Relaxed surfaces of HfGaIr (Pnma)

Miller indices refer to the conventional cell with roughly a = 6.5 Å, b = 4.0 Å, c = 7.7 Å. A slab's termination, or an adsorbate's site, needn't be the most stable one. Unless it was free, the lattice is the bulk crystal's, which may come from another functional.

A (110) slab (12 Ga, 12 Hf and 12 Ir atoms), relaxed in r2SCAN:
36
Lattice="7.4469 0 0 0 7.6812 0 0 0 25.6646" pbc="T T F"
Ga 3.999 2.812 7.914
Ir 6.368 3.637 7.864
Hf 1.231 2.598 8.578
Ga 0.539 5.405 8.711
Hf 5.075 5.862 8.714
Ir 4.537 0.787 9.25
Ga 7.028 0.287 9.348
Ir 2.846 4.648 9.388
Hf 2.344 7.26 10.15
Hf 5.989 3.263 10.326
Ga 3.18 2.428 10.771
Ir 0.709 1.932 11.049
Ir 6.674 5.893 11.016
Ga 4.227 5.274 11.444
Hf 5.169 0.522 11.921
Hf 1.381 4.581 11.889
Ga 0.545 7.469 12.498
Ir 4.459 3.099 12.84
Ir 2.988 6.968 12.825
Ga 6.902 2.598 13.167
Hf 2.278 1.864 13.744
Hf 6.066 5.486 13.775
Ga 3.22 4.792 14.221
Ir 6.738 0.453 14.616
Ir 0.773 4.174 14.648
Ga 4.267 7.639 14.894
Hf 1.458 6.804 15.338
Hf 5.103 2.807 15.515
Ga 0.419 2.098 16.317
Ir 4.6 5.419 16.277
Ir 2.91 1.599 16.415
Hf 2.371 4.205 16.951
Ga 6.908 4.661 16.953
Hf 6.216 7.469 17.086
Ir 1.079 6.429 17.8
Ga 3.448 7.255 17.751

A (011) slab (12 Ga, 12 Hf and 12 Ir atoms), relaxed in r2SCAN:
36
Lattice="6.3777 0 0 0 8.5896 0 0 0 25.6562" pbc="T T F"
Hf 3.655 0.422 7.792
Hf 5.911 4.717 7.792
Ga 0.972 1.759 8.237
Ga 2.217 6.053 8.237
Ir 5.013 2.36 8.785
Ir 4.553 6.655 8.785
Ir 1.356 4.037 9.551
Ir 1.833 8.332 9.551
Ga 5.659 0.073 9.816
Ga 3.908 4.368 9.816
Hf 3.125 1.694 10.709
Hf 0.064 5.989 10.709
Hf 6.206 2.609 11.278
Hf 3.361 6.904 11.278
Ga 2.223 4.146 12.046
Ga 0.966 8.44 12.046
Ir 4.833 0.23 12.363
Ir 4.733 4.525 12.363
Ir 1.645 1.932 13.293
Ir 1.544 6.226 13.293
Ga 4.154 2.311 13.61
Ga 5.412 6.605 13.61
Hf 0.172 3.847 14.378
Hf 3.017 8.142 14.378
Hf 6.314 0.467 14.947
Hf 3.253 4.762 14.947
Ga 2.47 2.088 15.841
Ga 0.719 6.383 15.841
Ir 5.022 2.419 16.106
Ir 4.544 6.714 16.106
Ir 1.364 4.096 16.871
Ir 1.825 8.391 16.871
Ga 4.161 0.403 17.42
Ga 5.406 4.698 17.42
Hf 0.466 1.74 17.864
Hf 2.723 6.034 17.864

A (010) slab (12 Ga, 12 Hf and 12 Ir atoms), relaxed in r2SCAN:
36
Lattice="6.3777 0 0 0 7.4469 0 0 0 25.7018" pbc="T T F"
Ga 2.386 4.093 7.287
Ga 5.575 7.077 7.287
Ir 4.842 4.655 7.621
Ir 1.653 6.515 7.621
Hf 3.089 1.289 7.762
Hf 6.278 2.434 7.762
Ir 4.84 0.77 9.641
Ir 1.651 2.954 9.641
Hf 0.131 5.173 9.579
Hf 3.32 5.998 9.579
Ga 1.016 0.489 9.663
Ga 4.204 3.234 9.663
Hf 3.081 1.378 11.764
Hf 6.27 2.346 11.764
Ga 2.208 4.229 11.786
Ir 4.782 4.518 11.798
Ir 1.593 6.652 11.798
Ga 5.397 6.941 11.786
Ga 0.981 0.506 13.916
Ir 4.785 0.795 13.904
Ir 1.596 2.928 13.904
Ga 4.169 3.218 13.916
Hf 0.108 5.101 13.938
Hf 3.296 6.069 13.938
Ga 2.173 4.212 16.039
Ga 5.362 6.958 16.039
Hf 3.058 1.449 16.123
Hf 6.247 2.274 16.123
Ir 4.727 4.493 16.061
Ir 1.538 6.677 16.061
Hf 0.1 5.013 17.94
Hf 3.289 6.157 17.94
Ir 4.725 0.932 18.081
Ir 1.536 2.792 18.081
Ga 0.803 0.37 18.414
Ga 3.992 3.354 18.414

A (121) slab (24 Ga, 24 Hf and 24 Ir atoms), relaxed in r2SCAN:
72
Lattice="9.8047 0 0 -1.5075 10.5917 0 0 0 27.0871" pbc="T T F"
Ga 0.102 4.466 7.734
Ga 8.227 8.398 8.062
Ir 2.004 2.924 8.282
Ir 8.729 2.428 8.637
Hf 6.16 3.011 8.621
Hf 5.181 8.065 8.724
Ga 0.667 0.645 8.763
Ga 6.124 0.271 8.955
Ir -0.239 6.59 8.972
Hf 3.362 1.001 9.357
Hf 2.309 6.394 9.424
Ir 5.732 5.601 9.516
Ir 6.882 9.791 9.632
Ga 3.776 3.916 9.821
Ga 8.117 4.644 9.814
Ir 2.975 8.904 10.034
Hf 0.293 8.973 10.229
Hf 0.95 3.331 10.531
Hf 7.43 7.274 10.849
Ir 5.345 1.984 10.917
Hf 8.021 1.816 11.037
Ga 4.467 6.939 11.28
Ga 0.262 6.106 11.438
Ir 1.395 0.899 11.49
Hf 4.919 9.77 11.749
Ga 3.745 0.089 11.901
Ir 2.628 5.159 11.874
Hf 5.958 4.425 12.025
Ga 7.784 9.892 12.068
Ir 8.598 4.183 12.356
Ir -0.373 8.178 12.826
Hf 2.269 7.926 12.868
Hf 3.195 2.752 12.963
Ir 6.065 7.719 13.142
Ga -0.018 2.08 13.266
Ga 6 1.687 13.358
Ga 7.954 6.204 13.729
Ga 4.166 5.811 13.821
Ir 7.889 0.172 13.945
Hf 0.953 5.139 14.124
Hf 0.372 10.556 14.219
Ir 3.014 10.305 14.261
Ir 5.356 3.708 14.731
Ga 4.662 8.591 15.019
Hf 7.995 3.466 15.062
Ir 1.52 2.732 15.213
Ga 0.404 7.802 15.186
Hf 7.527 8.713 15.339
Ga 3.887 1.785 15.649
Ir 2.753 6.992 15.597
Ga 9.486 0.952 15.807
Hf 5.932 6.075 16.05
Hf 6.524 0.617 16.238
Ir 8.608 5.907 16.17
Hf 3.198 4.56 16.556
Hf 2.348 9.51 16.858
Ir -0.334 9.579 17.053
Ga 5.836 3.247 17.273
Ga 0.373 3.975 17.266
Ir 5.564 8.691 17.455
Ir 8.222 2.29 17.571
Hf 1.84 1.497 17.663
Hf 0.786 6.89 17.73
Ir 4.387 1.301 18.115
Ga 7.83 7.62 18.132
Ga 3.481 7.246 18.324
Ir 5.224 5.463 18.45
Hf 7.265 10.417 18.363
Hf 7.794 4.88 18.466
Ir 2.144 4.967 18.805
Ga 4.218 10.084 19.025
Ga 4.046 3.425 19.353

A (121) slab (36 Ga, 36 Hf and 36 Ir atoms), relaxed in r2SCAN:
108
Lattice="9.8047 0 0 -1.5075 10.5917 0 0 0 32.9604" pbc="T T F"
Ga 0.097 4.439 7.724
Ga 8.18 8.37 8.117
Ir 2.036 2.911 8.218
Hf 6.199 2.999 8.619
Ga 0.692 0.612 8.71
Ir 8.753 2.396 8.675
Hf 5.24 8.091 8.759
Ir -0.266 6.566 8.98
Ga 6.161 0.232 9.198
Hf 3.379 0.996 9.326
Hf 2.277 6.409 9.355
Ir 5.807 5.604 9.486
Ga 3.801 3.959 9.749
Ir 6.927 9.806 9.741
Ga 8.125 4.623 9.844
Ir 3.011 8.877 10.064
Hf 0.317 8.957 10.212
Hf 0.97 3.387 10.454
Ir 5.34 2.037 10.913
Hf 7.428 7.251 10.955
Hf 8.024 1.822 11.1
Ga 4.404 6.897 11.173
Ir 1.514 0.963 11.39
Ga 0.293 6.116 11.443
Ir 2.636 5.134 11.819
Ga 3.85 0.052 11.855
Hf 5.08 9.653 12.047
Hf 5.905 4.459 12.065
Ga 7.946 9.981 12.079
Ir 8.592 4.211 12.348
Hf 3.207 2.733 12.876
Hf 2.31 7.914 12.859
Ir -0.311 8.163 12.856
Ga 0.234 2.29 13.199
Ir 5.82 7.356 13.206
Ga 5.906 1.705 13.383
Ga 7.998 6.228 13.755
Ir 8.123 0.655 13.86
Ga 3.948 5.678 13.938
Hf 0.999 5.114 14.138
Hf 0.345 10.558 14.143
Ir 2.977 10.296 14.251
Ir 5.294 3.737 14.803
Hf 7.912 3.489 14.93
Hf 7.348 8.932 14.886
Ga 4.435 8.448 15.04
Ir 1.675 2.795 15.23
Ga 0.266 7.822 15.326
Ga 3.912 1.76 15.677
Ir 2.546 6.851 15.75
Ga 9.55 1.206 15.942
Hf 5.978 6.141 16.072
Hf 6.614 0.677 16.172
Ir 8.606 5.876 16.208
Hf 3.191 4.513 16.789
Ir -0.309 9.906 16.753
Hf 2.319 9.641 16.888
Ga 0.255 3.985 17.019
Ir 5.751 8.931 17.21
Ga 5.892 3.43 17.283
Ga 8.031 7.96 17.635
Ir 8.13 2.395 17.73
Ga 3.862 7.334 17.92
Hf 1.893 1.701 18.03
Hf 0.949 6.85 18.074
Ir 4.51 1.454 18.158
Ir 5.32 5.486 18.709
Hf 8.805 0.077 18.822
Hf 7.953 5.224 18.817
Ga 4.349 10.104 19.022
Ir 1.681 4.535 19.101
Ga 0.299 9.554 19.206
Ga 3.898 3.485 19.578
Ga -0.234 2.9 19.762
Ir 2.477 8.426 19.754
Hf 6.598 2.458 20.084
Ir 8.608 7.619 20.104
Hf 5.987 7.868 20.101
Ir 1.213 0.98 20.613
Hf 3.899 0.732 20.895
Ga 0.351 5.801 20.882
Hf 3.217 6.129 20.913
Ir 7.169 0.057 21.142
Ga 5.955 5.138 21.105
Ga 8.004 9.666 21.518
Ir 8.291 4.227 21.571
Ga 3.893 8.885 21.787
Hf 1.781 3.369 21.861
Ir 4.465 3.153 22.048
Hf 0.869 8.531 22.005
Hf 8.834 1.803 22.506
Hf 7.98 6.825 22.748
Ir 5.286 6.905 22.897
Ga 1.679 0.567 23.117
Ga 6.004 1.231 23.211
Ir 1.37 5.976 23.219
Ir 2.49 10.178 23.475
Hf 6.426 4.194 23.634
Hf 6.02 9.373 23.606
Ga 3.644 4.958 23.762
Ir -1.242 9.216 23.981
Hf 3.057 7.691 24.202
Hf 3.605 2.191 24.341
Ir 1.051 2.794 24.285
Ga 9.113 4.578 24.25
Ir 7.768 2.279 24.743
Ga 0.118 7.412 24.844
Ga -0.097 0.751 25.237
